Relaxed structures from a DFT study of gaseous NCl2; name: nitrogen dichloride

They can include metastable forms and fragments. An ion may have rearranged or come apart. Learned potentials proposed many of the starting structures.

The neutral form of NCl2 (2 Cl and 1 N atoms, doublet), relaxed in ωB97X-D3(BJ):
3
pbc="F F F"
N -0.344 0.129 -0.523
Cl -0.723 0.657 1.03
Cl 1.068 -0.786 -0.507

The cation of NCl2 (2 Cl and 1 N atoms, charge +1, singlet), relaxed in ωB97X-D3(BJ):
3
pbc="F F F"
N -0.277 0.141 -0.459
Cl -0.743 0.638 0.979
Cl 1.02 -0.779 -0.52

The anion of NCl2 (2 Cl and 1 N atoms, charge -1, triplet), relaxed in ωB97X-D3(BJ):
3
pbc="F F F"
N -1.007 0.942 1.533
Cl -0.227 0.215 0.348
Cl 1.234 -1.157 -1.881
